Relaxed structures from a DFT study of gaseous BH3(PH3); name: trihydrido(phosphine)boron

They can include metastable forms and fragments. An ion may have rearranged or come apart. Learned potentials proposed many of the starting structures.

The neutral form of BH3(PH3) (1 B, 6 H and 1 P atoms, singlet), relaxed in ωB97X-D3(BJ):
8
pbc="F F F"
B 0.889 -0.51 0.394
H 1.372 -1.041 -0.58
H 0.441 -1.279 1.214
H 1.555 0.387 0.858
P -0.668 0.384 -0.296
H -0.475 1.358 -1.288
H -1.654 -0.405 -0.912
H -1.46 1.107 0.611

The cation of BH3(PH3) (1 B, 6 H and 1 P atoms, charge +1, doublet), relaxed in ωB97X-D3(BJ):
8
pbc="F F F"
B 0.829 -0.256 0.41
H 1.175 -1.37 -0.124
H 0.691 -1.474 0.788
H 1.664 0.394 0.927
P -0.755 0.5 -0.343
H -0.468 1.43 -1.35
H -1.631 -0.429 -0.914
H -1.505 1.206 0.606

The anion of BH3(PH3) (1 B, 6 H and 1 P atoms, charge -1, doublet), relaxed in ωB97X-D3(BJ):
8
pbc="F F F"
B -0.246 0.977 0.671
H -1.093 0.262 1.203
H -0.746 1.919 0.058
H 0.626 1.337 1.46
P 0.849 -1.319 -1.408
H 0.354 0.254 -0.215
H -0.555 -1.398 -1.586
H 0.81 -2.031 -0.184
